Relaxed surfaces of Dy13Tl2 (C2/m)

Miller indices refer to the conventional cell with roughly a = 20.5 Å, b = 5.0 Å, c = 10.5 Å, beta = 121.0°. A slab's termination, or an adsorbate's site, needn't be the most stable one. Unless it was free, the lattice is the bulk crystal's, which may come from another functional.

A (510) slab (39 Dy and 6 Tl atoms, net moment 0.9 μB), relaxed in r2SCAN:
45
Lattice="10.5119 0 0 -5.3504 14.9546 0 0 0 21.1864" pbc="T T F"
Dy 5.175 5.17 7.606
Dy 3.428 2.247 7.727
Dy 1.667 5.227 7.685
Dy 6.953 8.282 7.745
Dy -0.255 8.368 7.732
Dy 3.345 8.395 7.703
Dy 1.498 11.33 7.748
Dy 5.249 11.271 7.706
Dy -0.318 2.308 7.798
Dy -1.88 5.4 7.893
Dy -3.668 14.21 7.87
Dy -0.147 14.241 7.862
Tl 6.843 2.267 7.951
Tl -1.931 11.311 7.981
Dy 3.253 14.175 7.96
Dy 5.076 7.296 10.419
Dy 6.908 4.401 10.527
Dy 1.578 7.377 10.456
Dy 3.333 10.408 10.483
Dy 5.067 1.305 10.627
Dy 1.597 1.402 10.569
Dy 3.376 4.33 10.618
Dy -0.095 4.426 10.559
Tl -1.868 7.424 10.583
Dy -0.189 10.343 10.593
Tl 1.491 13.262 10.603
Dy 8.576 1.33 10.659
Dy 6.801 10.278 10.704
Dy -1.956 13.308 10.731
Dy 5.058 13.389 10.767
Tl 8.642 3.464 13.235
Dy 6.881 6.511 13.226
Tl 1.553 9.374 13.205
Dy 6.852 0.331 13.294
Dy -0.231 6.445 13.325
Dy 3.29 6.476 13.316
Dy 5.29 3.424 13.389
Dy -1.876 9.356 13.438
Dy 3.181 12.404 13.441
Dy 3.306 0.504 13.501
Dy 1.545 3.484 13.459
Dy 4.885 9.414 13.481
Dy -3.723 12.29 13.483
Dy -0.123 12.318 13.454
Dy 10.31 0.561 13.58

A (510) slab with H added as an adsorbate (39 Dy, 1 H and 6 Tl atoms, net moment 2.2 μB), relaxed in r2SCAN with the first 30 atoms held:
46
Lattice="10.5119 0 0 5.1615 14.9546 0 0 0 21.1864" pbc="T T F"
Dy 5.175 5.17 6.356
Dy 12.179 5.227 6.435
Dy 3.428 2.247 6.477
Dy 10.194 2.308 6.548
Dy 6.953 8.282 6.495
Dy 3.345 8.395 6.453
Dy 10.257 8.368 6.482
Dy 5.249 11.271 6.456
Dy 12.01 11.33 6.498
Dy 8.632 5.4 6.643
Dy 6.844 14.21 6.62
Dy 10.365 14.241 6.612
Tl 6.843 2.267 6.701
Tl 8.581 11.311 6.731
Dy 13.765 14.175 6.71
Dy 5.076 7.296 9.169
Dy 12.09 7.377 9.206
Dy 13.845 10.408 9.233
Dy 1.597 1.402 9.319
Dy 6.908 4.401 9.277
Dy 10.417 4.426 9.309
Tl 8.643 7.424 9.333
Dy 10.323 10.343 9.343
Dy 5.067 1.305 9.377
Dy 8.576 1.33 9.409
Dy 3.376 4.33 9.368
Tl 12.003 13.262 9.353
Dy 6.801 10.278 9.454
Dy 8.556 13.308 9.481
Dy 5.058 13.389 9.517
Tl 12.08 9.381 11.946
Dy 6.859 0.335 12.038
Tl 8.663 3.484 11.983
Dy 6.914 6.482 12.01
Dy 5.313 3.431 12.121
Dy 3.298 6.435 12.095
Dy 10.341 6.482 12.093
Dy 1.548 3.532 12.209
Dy 8.628 9.373 12.202
Dy 6.788 12.311 12.234
Dy 10.389 12.321 12.2
Dy 13.694 12.412 12.178
Dy 3.303 0.496 12.271
Dy 10.312 0.562 12.344
Dy 4.89 9.432 12.255
H 12.041 5.556 13.22

A (510) slab with H added as an adsorbate (39 Dy, 1 H and 6 Tl atoms, net moment 2.4 μB), relaxed in r2SCAN with the first 30 atoms held:
46
Lattice="10.5119 0 0 5.1615 14.9546 0 0 0 21.1864" pbc="T T F"
Dy 5.175 5.17 6.356
Dy 12.179 5.227 6.435
Dy 3.428 2.247 6.477
Dy 10.194 2.308 6.548
Dy 6.953 8.282 6.495
Dy 3.345 8.395 6.453
Dy 10.257 8.368 6.482
Dy 5.249 11.271 6.456
Dy 12.01 11.33 6.498
Dy 8.632 5.4 6.643
Dy 6.844 14.21 6.62
Dy 10.365 14.241 6.612
Tl 6.843 2.267 6.701
Tl 8.581 11.311 6.731
Dy 13.765 14.175 6.71
Dy 5.076 7.296 9.169
Dy 12.09 7.377 9.206
Dy 13.845 10.408 9.233
Dy 1.597 1.402 9.319
Dy 6.908 4.401 9.277
Dy 10.417 4.426 9.309
Tl 8.643 7.424 9.333
Dy 10.323 10.343 9.343
Dy 5.067 1.305 9.377
Dy 8.576 1.33 9.409
Dy 3.376 4.33 9.368
Tl 12.003 13.262 9.353
Dy 6.801 10.278 9.454
Dy 8.556 13.308 9.481
Dy 5.058 13.389 9.517
Dy 6.864 0.339 12.034
Tl 8.673 3.479 11.981
Dy 6.903 6.516 12.016
Tl 12.072 9.367 11.959
Dy 5.305 3.443 12.13
Dy 3.341 6.44 12.077
Dy 10.338 6.444 12.09
Dy 1.561 3.471 12.203
Dy 4.865 9.442 12.216
Dy 8.635 9.382 12.175
Dy 10.388 12.342 12.197
Dy 13.689 12.418 12.175
Dy 3.3 0.507 12.259
Dy 10.316 0.562 12.331
Dy 6.772 12.326 12.253
H 8.642 7.371 13.064

A (510) slab with H added as an adsorbate (39 Dy, 1 H and 6 Tl atoms, net moment 3.5 μB), relaxed in r2SCAN with the first 30 atoms held:
46
Lattice="10.5119 0 0 5.1615 14.9546 0 0 0 21.1864" pbc="T T F"
Dy 5.175 5.17 6.356
Dy 12.179 5.227 6.435
Dy 3.428 2.247 6.477
Dy 10.194 2.308 6.548
Dy 6.953 8.282 6.495
Dy 3.345 8.395 6.453
Dy 10.257 8.368 6.482
Dy 5.249 11.271 6.456
Dy 12.01 11.33 6.498
Dy 8.632 5.4 6.643
Dy 6.844 14.21 6.62
Dy 10.365 14.241 6.612
Tl 6.843 2.267 6.701
Tl 8.581 11.311 6.731
Dy 13.765 14.175 6.71
Dy 5.076 7.296 9.169
Dy 12.09 7.377 9.206
Dy 13.845 10.408 9.233
Dy 1.597 1.402 9.319
Dy 6.908 4.401 9.277
Dy 10.417 4.426 9.309
Tl 8.643 7.424 9.333
Dy 10.323 10.343 9.343
Dy 5.067 1.305 9.377
Dy 8.576 1.33 9.409
Dy 3.376 4.33 9.368
Tl 12.003 13.262 9.353
Dy 6.801 10.278 9.454
Dy 8.556 13.308 9.481
Dy 5.058 13.389 9.517
Dy 6.877 0.369 12.048
Tl 8.651 3.468 11.984
Tl 12.08 9.371 11.962
Dy 5.31 3.418 12.107
Dy 10.251 6.407 12.11
Dy 3.362 6.458 12.109
Dy 6.778 6.587 12.059
Dy 8.736 9.345 12.148
Dy 1.54 3.492 12.214
Dy 6.785 12.315 12.228
Dy 10.384 12.352 12.179
Dy 13.698 12.415 12.158
Dy 3.302 0.489 12.258
Dy 10.328 0.553 12.346
Dy 4.857 9.396 12.288
H 5.054 7.398 13.248

A (510) slab with S added as an adsorbate (39 Dy, 1 S and 6 Tl atoms, net moment 2.2 μB), relaxed in r2SCAN with the first 30 atoms held:
46
Lattice="10.5119 0 0 5.1615 14.9546 0 0 0 21.1864" pbc="T T F"
Dy 5.175 5.17 6.356
Dy 12.179 5.227 6.435
Dy 3.428 2.247 6.477
Dy 10.194 2.308 6.548
Dy 6.953 8.282 6.495
Dy 3.345 8.395 6.453
Dy 10.257 8.368 6.482
Dy 5.249 11.271 6.456
Dy 12.01 11.33 6.498
Dy 8.632 5.4 6.643
Dy 6.844 14.21 6.62
Dy 10.365 14.241 6.612
Tl 6.843 2.267 6.701
Tl 8.581 11.311 6.731
Dy 13.765 14.175 6.71
Dy 5.076 7.296 9.169
Dy 12.09 7.377 9.206
Dy 13.845 10.408 9.233
Dy 1.597 1.402 9.319
Dy 6.908 4.401 9.277
Dy 10.417 4.426 9.309
Tl 8.643 7.424 9.333
Dy 10.323 10.343 9.343
Dy 5.067 1.305 9.377
Dy 8.576 1.33 9.409
Dy 3.376 4.33 9.368
Tl 12.003 13.262 9.353
Dy 6.801 10.278 9.454
Dy 8.556 13.308 9.481
Dy 5.058 13.389 9.517
Dy 6.838 0.294 12.038
Tl 8.675 3.505 11.981
Dy 6.936 6.478 12.001
Tl 12.085 9.369 11.953
Dy 5.382 3.45 12.1
Dy 3.367 6.46 12.055
Dy 10.335 6.534 12.094
Dy 8.607 9.352 12.196
Dy 6.794 12.241 12.194
Dy 10.394 12.273 12.215
Dy 13.668 12.357 12.2
Dy 3.317 0.502 12.327
Dy 1.519 3.516 12.344
Dy 4.906 9.415 12.252
Dy 10.277 0.6 12.454
S 1.631 1.508 14.093

A (510) slab with S added as an adsorbate (39 Dy, 1 S and 6 Tl atoms, net moment 2.6 μB), relaxed in r2SCAN with the first 30 atoms held:
46
Lattice="10.5119 0 0 5.1615 14.9546 0 0 0 21.1864" pbc="T T F"
Dy 5.175 5.17 6.356
Dy 12.179 5.227 6.435
Dy 3.428 2.247 6.477
Dy 10.194 2.308 6.548
Dy 6.953 8.282 6.495
Dy 3.345 8.395 6.453
Dy 10.257 8.368 6.482
Dy 5.249 11.271 6.456
Dy 12.01 11.33 6.498
Dy 8.632 5.4 6.643
Dy 6.844 14.21 6.62
Dy 10.365 14.241 6.612
Tl 6.843 2.267 6.701
Tl 8.581 11.311 6.731
Dy 13.765 14.175 6.71
Dy 5.076 7.296 9.169
Dy 12.09 7.377 9.206
Dy 13.845 10.408 9.233
Dy 1.597 1.402 9.319
Dy 6.908 4.401 9.277
Dy 10.417 4.426 9.309
Tl 8.643 7.424 9.333
Dy 10.323 10.343 9.343
Dy 5.067 1.305 9.377
Dy 8.576 1.33 9.409
Dy 3.376 4.33 9.368
Tl 12.003 13.262 9.353
Dy 6.801 10.278 9.454
Dy 8.556 13.308 9.481
Dy 5.058 13.389 9.517
Dy 6.885 0.305 11.992
Tl 8.67 3.468 11.981
Dy 3.313 6.507 12.046
Dy 6.896 6.571 11.956
Tl 12.069 9.367 11.958
Dy 10.282 6.494 12.091
Dy 5.276 3.455 12.226
Dy 8.618 9.381 12.217
Dy 6.771 12.295 12.237
Dy 10.397 12.298 12.189
Dy 13.695 12.383 12.191
Dy 3.303 0.498 12.33
Dy 10.282 0.532 12.311
Dy 1.588 3.529 12.301
Dy 4.897 9.421 12.276
S 3.453 2.604 13.945

A (510) slab with S added as an adsorbate (39 Dy, 1 S and 6 Tl atoms, net moment 2.3 μB), relaxed in r2SCAN with the first 30 atoms held:
46
Lattice="10.5119 0 0 5.1615 14.9546 0 0 0 21.1864" pbc="T T F"
Dy 5.175 5.17 6.356
Dy 12.179 5.227 6.435
Dy 3.428 2.247 6.477
Dy 10.194 2.308 6.548
Dy 6.953 8.282 6.495
Dy 3.345 8.395 6.453
Dy 10.257 8.368 6.482
Dy 5.249 11.271 6.456
Dy 12.01 11.33 6.498
Dy 8.632 5.4 6.643
Dy 6.844 14.21 6.62
Dy 10.365 14.241 6.612
Tl 6.843 2.267 6.701
Tl 8.581 11.311 6.731
Dy 13.765 14.175 6.71
Dy 5.076 7.296 9.169
Dy 12.09 7.377 9.206
Dy 13.845 10.408 9.233
Dy 1.597 1.402 9.319
Dy 6.908 4.401 9.277
Dy 10.417 4.426 9.309
Tl 8.643 7.424 9.333
Dy 10.323 10.343 9.343
Dy 5.067 1.305 9.377
Dy 8.576 1.33 9.409
Dy 3.376 4.33 9.368
Tl 12.003 13.262 9.353
Dy 6.801 10.278 9.454
Dy 8.556 13.308 9.481
Dy 5.058 13.389 9.517
Tl 8.639 3.476 11.983
Dy 6.921 6.461 11.989
Tl 12.084 9.361 11.953
Dy 5.185 3.496 12.126
Dy 3.317 6.469 12.057
Dy 10.315 6.51 12.069
Dy 3.286 0.548 12.213
Dy 6.927 0.536 12.159
Dy 1.521 3.522 12.216
Dy 8.565 9.341 12.21
Dy 6.798 12.303 12.248
Dy 10.397 12.279 12.236
Dy 13.698 12.351 12.21
Dy 10.43 0.56 12.28
Dy 4.927 9.387 12.252
S 12.037 13.531 13.9
